Relaxed surfaces of Mn5O8 (P63mc)

Miller indices refer to the conventional cell with roughly a = 5.8 Å, c = 9.6 Å. A slab's termination, or an adsorbate's site, needn't be the most stable one. Unless it was free, the lattice is the bulk crystal's, which may come from another functional.

A (10-10) slab with OH added as an adsorbate (1 H, 20 Mn and 33 O atoms, net moment 75 μB), relaxed in r2SCAN+U with the first 15 atoms held:
54
Lattice="5.848 0 0 0 9.4456 0 0 0 24.1984" pbc="T T F"
O 1.532 8.496 6.306
O 4.398 8.514 6.319
Mn 0.052 0.185 6.851
Mn 2.934 0.161 6.965
O 5.626 6.012 6.962
O 3.098 6.108 6.976
O 1.477 1.341 7.328
O 4.412 1.281 7.442
Mn 4.353 4.681 7.407
Mn 1.48 6.991 7.608
Mn 4.435 7.234 7.68
O 3.124 3.502 8.164
O 5.697 3.508 8.224
O 0.089 8.153 8.375
O 3.06 8.192 8.607
Mn 1.463 2.516 8.842
Mn 4.34 2.377 8.974
O 4.39 6.122 9.319
O 1.553 6.115 9.367
O 2.859 1.543 9.762
O 5.73 1.386 9.912
Mn 0.039 5.113 10.114
Mn 2.967 7.126 10.168
Mn 0.037 8.835 10.231
O 1.211 3.599 10.565
O 4.577 3.586 10.587
O 1.725 8.323 11.137
O 4.196 8.311 11.137
Mn 5.806 2.404 11.525
Mn 2.888 4.096 11.517
Mn 2.9 0.374 11.573
O 3.046 6.091 11.746
O 0.061 6.266 11.889
O 1.395 1.402 12.328
O 4.371 1.411 12.35
Mn 4.421 7.039 12.729
Mn 1.453 7.182 12.854
O 5.732 3.416 13.118
O 2.863 3.498 13.416
O 3.062 8.148 13.493
O 5.633 8.134 13.59
Mn 4.343 2.454 14.027
Mn 1.439 2.229 14.095
O 4.353 5.827 14.157
O 1.464 5.861 14.252
Mn 4.393 9.317 14.335
O 3.132 1.242 14.713
O 5.65 1.306 14.707
Mn 5.841 4.802 14.771
Mn 2.879 4.805 14.939
O 1.4 3.653 15.435
O 4.389 3.691 15.424
O 2.927 5.692 16.506
H 3.038 5.043 17.214

A (10-10) slab with OH added as an adsorbate (1 H, 20 Mn and 33 O atoms, net moment 75 μB), relaxed in r2SCAN+U with the first 15 atoms held:
54
Lattice="5.848 0 0 0 9.4456 0 0 0 24.1984" pbc="T T F"
O 1.532 8.496 6.306
O 4.398 8.514 6.319
Mn 0.052 0.185 6.851
Mn 2.934 0.161 6.965
O 5.626 6.012 6.962
O 3.098 6.108 6.976
O 1.477 1.341 7.328
O 4.412 1.281 7.442
Mn 4.353 4.681 7.407
Mn 1.48 6.991 7.608
Mn 4.435 7.234 7.68
O 3.124 3.502 8.164
O 5.697 3.508 8.224
O 0.089 8.153 8.375
O 3.06 8.192 8.607
Mn 1.465 2.517 8.841
Mn 4.341 2.378 8.974
O 4.391 6.121 9.32
O 1.553 6.116 9.367
O 2.861 1.543 9.762
O 5.733 1.388 9.912
Mn 0.041 5.114 10.113
Mn 2.969 7.128 10.168
Mn 0.044 8.837 10.231
O 1.213 3.6 10.565
O 4.579 3.586 10.589
O 1.731 8.326 11.135
O 4.201 8.315 11.136
Mn 5.81 2.404 11.525
Mn 2.89 4.098 11.518
Mn 2.905 0.376 11.574
O 3.05 6.096 11.746
O 0.069 6.27 11.888
O 1.4 1.401 12.326
O 4.377 1.41 12.352
Mn 4.428 7.042 12.727
Mn 1.458 7.185 12.855
O 5.74 3.415 13.121
O 2.868 3.499 13.418
O 3.069 8.151 13.493
O 5.639 8.137 13.591
Mn 4.348 2.455 14.03
Mn 1.444 2.227 14.096
O 4.361 5.824 14.145
O 1.468 5.864 14.256
Mn 4.398 9.319 14.336
O 3.135 1.244 14.715
O 5.654 1.307 14.712
Mn 5.846 4.803 14.77
Mn 2.883 4.807 14.939
O 1.403 3.654 15.433
O 4.393 3.695 15.425
O 2.928 5.689 16.509
H 3.164 5.054 17.198

A (10-10) slab with O added as an adsorbate (20 Mn and 33 O atoms, net moment 74 μB), relaxed in r2SCAN+U with the first 15 atoms held:
53
Lattice="5.848 0 0 0 9.4456 0 0 0 24.1984" pbc="T T F"
O 1.532 8.496 6.306
O 4.398 8.514 6.319
Mn 0.052 0.185 6.851
Mn 2.934 0.161 6.965
O 5.626 6.012 6.962
O 3.098 6.108 6.976
O 1.477 1.341 7.328
O 4.412 1.281 7.442
Mn 4.353 4.681 7.407
Mn 1.48 6.991 7.608
Mn 4.435 7.234 7.68
O 3.124 3.502 8.164
O 5.697 3.508 8.224
O 0.089 8.153 8.375
O 3.06 8.192 8.607
Mn 1.464 2.518 8.841
Mn 4.34 2.378 8.974
O 4.391 6.12 9.321
O 1.552 6.115 9.367
O 2.86 1.542 9.76
O 5.731 1.387 9.91
Mn 0.04 5.113 10.113
Mn 2.967 7.128 10.168
Mn 0.039 8.836 10.231
O 1.212 3.601 10.565
O 4.576 3.586 10.588
O 1.731 8.329 11.13
O 4.199 8.309 11.14
Mn 5.809 2.403 11.522
Mn 2.888 4.093 11.527
Mn 2.903 0.378 11.567
O 3.039 6.095 11.75
O 0.067 6.269 11.889
O 1.397 1.401 12.321
O 4.378 1.406 12.347
Mn 4.422 7.038 12.731
Mn 1.454 7.184 12.855
O 5.736 3.411 13.118
O 2.859 3.484 13.423
O 3.064 8.141 13.502
O 5.64 8.126 13.595
Mn 4.344 2.449 14.023
Mn 1.442 2.225 14.095
O 4.354 5.815 14.149
O 1.468 5.855 14.262
Mn 4.4 9.317 14.336
O 3.133 1.234 14.706
O 5.655 1.303 14.706
Mn 5.842 4.79 14.774
Mn 2.879 4.81 14.965
O 1.396 3.647 15.435
O 4.393 3.682 15.42
O 2.948 5.631 16.465

A (10-10) slab with O2H added as an adsorbate (1 H, 20 Mn and 34 O atoms, net moment 75 μB), relaxed in r2SCAN+U with the first 15 atoms held:
55
Lattice="5.848 0 0 0 9.4456 0 0 0 24.1984" pbc="T T F"
O 1.532 8.496 6.306
O 4.398 8.514 6.319
Mn 0.052 0.185 6.851
Mn 2.934 0.161 6.965
O 5.626 6.012 6.962
O 3.098 6.108 6.976
O 1.477 1.341 7.328
O 4.412 1.281 7.442
Mn 4.353 4.681 7.407
Mn 1.48 6.991 7.608
Mn 4.435 7.234 7.68
O 3.124 3.502 8.164
O 5.697 3.508 8.224
O 0.089 8.153 8.375
O 3.06 8.192 8.607
Mn 1.465 2.518 8.84
Mn 4.342 2.378 8.975
O 4.391 6.122 9.322
O 1.552 6.118 9.369
O 2.86 1.544 9.761
O 5.737 1.389 9.91
Mn 0.04 5.115 10.115
Mn 2.968 7.129 10.17
Mn 0.046 8.838 10.231
O 1.214 3.604 10.56
O 4.58 3.587 10.586
O 1.73 8.325 11.142
O 4.203 8.312 11.135
Mn 5.816 2.409 11.524
Mn 2.891 4.096 11.514
Mn 2.903 0.38 11.568
O 3.048 6.094 11.751
O 0.076 6.266 11.894
O 1.407 1.415 12.326
O 4.387 1.403 12.347
Mn 4.431 7.04 12.724
Mn 1.463 7.178 12.873
O 5.744 3.426 13.114
O 2.856 3.496 13.413
O 3.077 8.151 13.496
O 5.643 8.13 13.597
Mn 4.356 2.466 14.017
Mn 1.446 2.25 14.101
O 4.36 5.82 14.137
O 1.47 5.905 14.333
Mn 4.408 9.344 14.289
O 3.142 1.246 14.699
O 5.667 1.319 14.7
Mn 0.001 4.822 14.84
Mn 2.909 4.818 14.935
O 4.398 3.673 15.407
O 1.414 3.674 15.454
O 3.076 5.707 16.549
O 4.443 5.87 16.896
H 4.51 6.835 16.92

A (10-10) slab with O2H added as an adsorbate (1 H, 20 Mn and 34 O atoms, net moment 75 μB), relaxed in r2SCAN+U with the first 15 atoms held:
55
Lattice="5.848 0 0 0 9.4456 0 0 0 24.1984" pbc="T T F"
O 1.532 8.496 6.306
O 4.398 8.514 6.319
Mn 0.052 0.185 6.851
Mn 2.934 0.161 6.965
O 5.626 6.012 6.962
O 3.098 6.108 6.976
O 1.477 1.341 7.328
O 4.412 1.281 7.442
Mn 4.353 4.681 7.407
Mn 1.48 6.991 7.608
Mn 4.435 7.234 7.68
O 3.124 3.502 8.164
O 5.697 3.508 8.224
O 0.089 8.153 8.375
O 3.06 8.192 8.607
Mn 1.465 2.518 8.843
Mn 4.341 2.379 8.975
O 4.391 6.121 9.319
O 1.553 6.115 9.368
O 2.859 1.546 9.764
O 5.733 1.391 9.914
Mn 0.04 5.114 10.116
Mn 2.969 7.127 10.167
Mn 0.042 8.844 10.226
O 1.211 3.604 10.567
O 4.578 3.588 10.587
O 1.727 8.326 11.131
O 4.203 8.313 11.13
Mn 5.808 2.407 11.53
Mn 2.891 4.093 11.519
Mn 2.902 0.378 11.584
O 3.051 6.095 11.749
O 0.065 6.271 11.896
O 1.396 1.408 12.332
O 4.375 1.415 12.356
Mn 4.425 7.058 12.721
Mn 1.455 7.199 12.849
O 5.73 3.427 13.119
O 2.853 3.49 13.416
O 3.061 8.182 13.466
O 5.632 8.15 13.593
Mn 4.345 2.462 14.036
Mn 1.441 2.246 14.108
O 4.358 5.852 14.153
O 1.457 5.94 14.315
Mn 4.393 9.323 14.356
O 3.134 1.247 14.729
O 5.659 1.32 14.72
Mn 5.843 4.818 14.767
Mn 2.89 4.849 14.929
O 1.402 3.698 15.438
O 4.393 3.713 15.414
H 2.119 7.402 16.301
O 3.057 7.165 16.376
O 3.001 5.771 16.536

A (10-10) slab with O2H added as an adsorbate (1 H, 20 Mn and 34 O atoms, net moment 75 μB), relaxed in r2SCAN+U with the first 15 atoms held:
55
Lattice="5.848 0 0 0 9.4456 0 0 0 24.1984" pbc="T T F"
O 1.532 8.496 6.306
O 4.398 8.514 6.319
Mn 0.052 0.185 6.851
Mn 2.934 0.161 6.965
O 5.626 6.012 6.962
O 3.098 6.108 6.976
O 1.477 1.341 7.328
O 4.412 1.281 7.442
Mn 4.353 4.681 7.407
Mn 1.48 6.991 7.608
Mn 4.435 7.234 7.68
O 3.124 3.502 8.164
O 5.697 3.508 8.224
O 0.089 8.153 8.375
O 3.06 8.192 8.607
Mn 1.465 2.518 8.843
Mn 4.341 2.378 8.975
O 4.39 6.121 9.32
O 1.553 6.116 9.368
O 2.859 1.545 9.764
O 5.733 1.391 9.914
Mn 0.04 5.114 10.114
Mn 2.968 7.128 10.166
Mn 0.042 8.844 10.226
O 1.212 3.603 10.567
O 4.578 3.588 10.587
O 1.727 8.326 11.133
O 4.203 8.314 11.132
Mn 5.808 2.407 11.529
Mn 2.891 4.095 11.517
Mn 2.903 0.379 11.584
O 3.048 6.097 11.751
O 0.063 6.273 11.893
O 1.396 1.407 12.333
O 4.376 1.414 12.356
Mn 4.424 7.06 12.722
Mn 1.455 7.198 12.847
O 5.731 3.426 13.119
O 2.857 3.491 13.412
O 3.061 8.181 13.469
O 5.634 8.151 13.592
Mn 4.344 2.462 14.035
Mn 1.443 2.246 14.106
O 4.36 5.85 14.153
O 1.458 5.934 14.308
Mn 4.394 9.325 14.356
O 3.132 1.249 14.727
O 5.657 1.32 14.72
Mn 5.845 4.814 14.765
Mn 2.893 4.847 14.927
O 1.402 3.692 15.434
O 4.394 3.713 15.414
H 2.133 7.401 16.212
O 3.058 7.16 16.379
O 2.983 5.767 16.537

A (10-10) slab with OH added as an adsorbate (1 H, 20 Mn and 33 O atoms, net moment 75 μB), relaxed in r2SCAN+U with the first 15 atoms held:
54
Lattice="5.848 0 0 0 9.4456 0 0 0 24.1984" pbc="T T F"
O 1.532 8.496 6.306
O 4.398 8.514 6.319
Mn 0.052 0.185 6.851
Mn 2.934 0.161 6.965
O 5.626 6.012 6.962
O 3.098 6.108 6.976
O 1.477 1.341 7.328
O 4.412 1.281 7.442
Mn 4.353 4.681 7.407
Mn 1.48 6.991 7.608
Mn 4.435 7.234 7.68
O 3.124 3.502 8.164
O 5.697 3.508 8.224
O 0.089 8.153 8.375
O 3.06 8.192 8.607
Mn 1.462 2.517 8.84
Mn 4.337 2.379 8.976
O 4.389 6.114 9.311
O 1.554 6.106 9.356
O 2.858 1.545 9.764
O 5.722 1.391 9.933
Mn 0.037 5.108 10.101
Mn 2.966 7.117 10.16
Mn 0.038 8.834 10.237
O 1.202 3.596 10.567
O 4.576 3.586 10.593
O 1.73 8.306 11.13
O 4.196 8.292 11.133
Mn 5.805 2.406 11.533
Mn 2.883 4.081 11.512
Mn 2.899 0.369 11.565
O 3.041 6.075 11.736
O 0.063 6.255 11.862
O 1.362 1.355 12.308
O 4.4 1.372 12.355
Mn 4.426 7.02 12.712
Mn 1.45 7.161 12.836
O 5.739 3.419 13.186
O 2.836 3.33 13.341
O 3.07 8.11 13.5
O 5.64 8.107 13.574
Mn 4.34 2.415 14.03
Mn 1.436 2.178 14.09
O 4.35 5.782 14.114
O 1.433 5.834 14.227
Mn 4.407 9.287 14.324
O 3.129 1.19 14.717
O 5.666 1.276 14.722
Mn 5.825 4.791 14.847
Mn 2.864 4.793 14.865
O 1.383 3.643 15.425
O 4.362 3.663 15.414
O 5.761 5.66 16.425
H 5.747 4.972 17.104

A (10-10) slab with OH added as an adsorbate (1 H, 20 Mn and 33 O atoms, net moment 75 μB), relaxed in r2SCAN+U with the first 15 atoms held:
54
Lattice="5.848 0 0 0 9.4456 0 0 0 24.1984" pbc="T T F"
O 1.532 8.496 6.306
O 4.398 8.514 6.319
Mn 0.052 0.185 6.851
Mn 2.934 0.161 6.965
O 5.626 6.012 6.962
O 3.098 6.108 6.976
O 1.477 1.341 7.328
O 4.412 1.281 7.442
Mn 4.353 4.681 7.407
Mn 1.48 6.991 7.608
Mn 4.435 7.234 7.68
O 3.124 3.502 8.164
O 5.697 3.508 8.224
O 0.089 8.153 8.375
O 3.06 8.192 8.607
Mn 1.462 2.517 8.839
Mn 4.338 2.379 8.976
O 4.39 6.114 9.311
O 1.555 6.105 9.356
O 2.858 1.545 9.764
O 5.724 1.392 9.933
Mn 0.037 5.108 10.101
Mn 2.966 7.116 10.16
Mn 0.038 8.835 10.236
O 1.203 3.596 10.565
O 4.576 3.587 10.593
O 1.73 8.306 11.131
O 4.197 8.292 11.133
Mn 5.806 2.407 11.532
Mn 2.883 4.082 11.512
Mn 2.899 0.369 11.565
O 3.042 6.075 11.738
O 0.064 6.253 11.861
O 1.365 1.358 12.309
O 4.4 1.374 12.354
Mn 4.428 7.021 12.711
Mn 1.452 7.162 12.835
O 5.742 3.421 13.186
O 2.835 3.333 13.341
O 3.073 8.112 13.499
O 5.643 8.11 13.57
Mn 4.341 2.418 14.029
Mn 1.437 2.182 14.09
O 4.354 5.786 14.117
O 1.437 5.838 14.226
Mn 4.409 9.289 14.32
O 3.132 1.192 14.716
O 5.668 1.278 14.721
Mn 5.828 4.793 14.844
Mn 2.868 4.798 14.866
O 1.383 3.649 15.428
O 4.363 3.665 15.409
O 5.756 5.66 16.424
H 5.841 4.98 17.106

A (10-10) slab with O added as an adsorbate (20 Mn and 33 O atoms, net moment 74 μB), relaxed in r2SCAN+U with the first 15 atoms held:
53
Lattice="5.848 0 0 0 9.4456 0 0 0 24.1984" pbc="T T F"
O 1.532 8.496 6.306
O 4.398 8.514 6.319
Mn 0.052 0.185 6.851
Mn 2.934 0.161 6.965
O 5.626 6.012 6.962
O 3.098 6.108 6.976
O 1.477 1.341 7.328
O 4.412 1.281 7.442
Mn 4.353 4.681 7.407
Mn 1.48 6.991 7.608
Mn 4.435 7.234 7.68
O 3.124 3.502 8.164
O 5.697 3.508 8.224
O 0.089 8.153 8.375
O 3.06 8.192 8.607
Mn 1.457 2.522 8.832
Mn 4.336 2.382 8.978
O 4.387 6.105 9.306
O 1.553 6.102 9.359
O 2.853 1.553 9.762
O 5.713 1.391 9.964
Mn 0.034 5.114 10.09
Mn 2.967 7.117 10.166
Mn 0.048 8.828 10.234
O 1.203 3.608 10.552
O 4.58 3.598 10.597
O 4.217 8.249 11.13
O 1.718 8.274 11.153
Mn 2.907 0.425 11.539
Mn 5.816 2.423 11.54
Mn 2.879 4.113 11.471
O 3.037 6.089 11.772
O 0.052 6.22 11.885
O 1.362 1.424 12.358
O 4.412 1.443 12.396
Mn 4.44 7.049 12.696
Mn 1.454 7.18 12.818
O 0.003 3.421 13.251
O 2.84 3.425 13.332
O 3.087 8.155 13.493
O 5.66 8.171 13.537
Mn 4.345 2.491 14.045
Mn 1.433 2.291 14.056
O 4.385 5.849 14.169
O 1.442 5.918 14.266
Mn 4.397 9.356 14.253
O 3.033 1.329 14.677
O 5.67 1.355 14.733
Mn 2.889 4.867 14.89
Mn 5.846 4.88 14.926
O 1.415 3.687 15.429
O 4.376 3.734 15.431
O 5.813 5.685 16.427

A (10-10) slab (20 Mn and 32 O atoms, net moment 76 μB), relaxed in r2SCAN+U with the first 15 atoms held:
52
Lattice="5.848 0 0 0 9.4456 0 0 0 24.1984" pbc="T T F"
O 1.532 8.496 6.306
O 4.398 8.514 6.319
Mn 0.052 0.185 6.851
Mn 2.934 0.161 6.965
O 5.626 6.012 6.962
O 3.098 6.108 6.976
O 1.477 1.341 7.328
O 4.412 1.281 7.442
Mn 4.353 4.681 7.407
Mn 1.48 6.991 7.608
Mn 4.435 7.234 7.68
O 3.124 3.502 8.164
O 5.697 3.508 8.224
O 0.089 8.153 8.375
O 3.06 8.192 8.607
Mn 1.457 2.528 8.83
Mn 4.341 2.385 8.977
O 4.385 6.106 9.316
O 1.552 6.108 9.379
O 2.855 1.561 9.762
O 5.719 1.402 9.959
Mn 0.036 5.126 10.107
Mn 2.971 7.13 10.177
Mn 0.063 8.849 10.219
O 1.21 3.622 10.546
O 4.587 3.614 10.59
O 4.242 8.246 11.104
O 1.714 8.276 11.149
Mn 2.886 4.162 11.435
Mn 2.912 0.462 11.535
Mn 5.826 2.438 11.541
O 3.044 6.13 11.821
O 0.054 6.219 11.97
O 1.373 1.474 12.38
O 4.422 1.491 12.424
Mn 4.448 7.129 12.701
Mn 1.469 7.257 12.834
O 0.018 3.459 13.188
O 2.858 3.517 13.315
O 3.101 8.294 13.438
O 5.677 8.283 13.49
Mn 4.355 2.583 14.046
Mn 1.451 2.376 14.053
Mn 4.42 0.019 14.215
O 4.38 6.078 14.299
O 1.464 6.145 14.403
O 3.046 1.434 14.698
O 5.685 1.456 14.752
Mn 0.013 4.972 14.782
Mn 2.901 4.986 14.863
O 1.433 3.823 15.398
O 4.395 3.87 15.404

A (10-10) slab with O2H added as an adsorbate (1 H, 20 Mn and 34 O atoms, net moment 75 μB), relaxed in r2SCAN+U with the first 15 atoms held:
55
Lattice="5.848 0 0 0 9.4456 0 0 0 24.1984" pbc="T T F"
O 1.532 8.496 6.306
O 4.398 8.514 6.319
Mn 0.052 0.185 6.851
Mn 2.934 0.161 6.965
O 5.626 6.012 6.962
O 3.098 6.108 6.976
O 1.477 1.341 7.328
O 4.412 1.281 7.442
Mn 4.353 4.681 7.407
Mn 1.48 6.991 7.608
Mn 4.435 7.234 7.68
O 3.124 3.502 8.164
O 5.697 3.508 8.224
O 0.089 8.153 8.375
O 3.06 8.192 8.607
Mn 1.463 2.518 8.84
Mn 4.339 2.379 8.976
O 4.39 6.118 9.314
O 1.555 6.109 9.363
O 2.858 1.548 9.766
O 5.727 1.394 9.927
Mn 0.038 5.113 10.109
Mn 2.969 7.121 10.164
Mn 0.042 8.842 10.232
O 1.205 3.601 10.562
O 4.579 3.59 10.589
O 1.729 8.311 11.133
O 4.199 8.303 11.128
Mn 5.808 2.411 11.533
Mn 2.885 4.094 11.497
Mn 2.898 0.375 11.574
O 3.055 6.085 11.748
O 0.062 6.264 11.879
O 1.365 1.368 12.315
O 4.399 1.383 12.361
Mn 4.432 7.05 12.715
Mn 1.457 7.186 12.84
O 5.734 3.441 13.159
O 2.835 3.362 13.332
O 3.074 8.157 13.485
O 5.644 8.151 13.561
Mn 4.341 2.449 14.024
Mn 1.439 2.206 14.092
O 4.355 5.863 14.169
O 1.438 5.904 14.264
Mn 4.412 9.328 14.312
O 3.14 1.224 14.727
O 5.668 1.315 14.727
Mn 5.828 4.825 14.839
Mn 2.87 4.828 14.851
O 1.399 3.675 15.432
O 4.365 3.707 15.397
O 0.052 5.718 16.522
H 0.655 4.3 17.557
O 5.69 4.839 17.568

A (10-10) slab with O2H added as an adsorbate (1 H, 20 Mn and 34 O atoms, net moment 75 μB), relaxed in r2SCAN+U with the first 15 atoms held:
55
Lattice="5.848 0 0 0 9.4456 0 0 0 24.1984" pbc="T T F"
O 1.532 8.496 6.306
O 4.398 8.514 6.319
Mn 0.052 0.185 6.851
Mn 2.934 0.161 6.965
O 5.626 6.012 6.962
O 3.098 6.108 6.976
O 1.477 1.341 7.328
O 4.412 1.281 7.442
Mn 4.353 4.681 7.407
Mn 1.48 6.991 7.608
Mn 4.435 7.234 7.68
O 3.124 3.502 8.164
O 5.697 3.508 8.224
O 0.089 8.153 8.375
O 3.06 8.192 8.607
Mn 1.461 2.517 8.839
Mn 4.337 2.379 8.976
O 4.39 6.117 9.313
O 1.556 6.108 9.361
O 2.858 1.544 9.763
O 5.721 1.389 9.933
Mn 0.036 5.109 10.101
Mn 2.969 7.12 10.163
Mn 0.035 8.832 10.235
O 1.204 3.597 10.562
O 4.575 3.586 10.591
O 1.726 8.308 11.134
O 4.196 8.297 11.141
Mn 5.804 2.407 11.531
Mn 2.882 4.093 11.499
Mn 2.898 0.38 11.563
O 3.049 6.082 11.748
O 0.053 6.255 11.872
O 1.367 1.37 12.315
O 4.398 1.383 12.364
Mn 4.426 7.032 12.726
Mn 1.45 7.173 12.823
O 5.748 3.43 13.18
O 2.848 3.368 13.334
O 3.066 8.129 13.506
O 5.645 8.13 13.579
Mn 4.34 2.447 14.037
Mn 1.439 2.211 14.075
O 4.358 5.837 14.178
O 1.443 5.868 14.224
Mn 4.404 9.325 14.292
O 3.119 1.224 14.711
O 5.662 1.298 14.719
Mn 0 4.803 14.833
Mn 2.873 4.817 14.889
O 1.395 3.644 15.4
O 4.371 3.697 15.418
O 0.013 5.723 16.469
H 1.416 6.933 16.587
O 1.301 6.026 16.916
